Relaxed crystal structures

PaOI2 (R3m), relaxed in r2SCAN+rVV10:
{"group": "R3m", "cell": {"a": 3.899, "c": 24.705}, "sites": [["Pa", "3a", 0, 0, 0], ["O", "3a", 0, 0, 0.3333], ["I", "3a", 0, 0, 0.5705], ["I", "3a", 0, 0, 0.7628]]}

MnHfI6 (P-31c), relaxed in r2SCAN+rVV10:
{"group": "P-31c", "cell": {"a": 7.141, "c": 13.507}, "sites": [["Mn", "2a", 0, 0, 0.25], ["Hf", "2c", "1/3", "2/3", 0.25], ["I", "12i", 0.0143, 0.3383, 0.1274]]}

Pb2EuI6 (R-3m), relaxed in r2SCAN+rVV10:
{"group": "R-3m", "cell": {"a": 4.59, "c": 63.323}, "sites": [["Pb", "6c", 0, 0, 0.4447], ["Eu", "3a", 0, 0, 0], ["I", "6c", 0, 0, 0.0819], ["I", "6c", 0, 0, 0.1926], ["I", "6c", 0, 0, 0.3042]]}

Pb2EuI6 (P-31m), relaxed in r2SCAN+rVV10:
{"group": "P-31m", "cell": {"a": 7.963, "c": 7.011}, "sites": [["Eu", "1a", 0, 0, 0], ["Pb", "2c", "1/3", "2/3", 0], ["I", "6k", 0.3332, 0, 0.2641]]}

PbI2 (P-3m1), relaxed in r2SCAN+rVV10:
{"group": "P-3m1", "cell": {"a": 4.56, "c": 7.053}, "sites": [["Pb", "1a", 0, 0, 0], ["I", "2d", "1/3", "2/3", 0.2667]]}
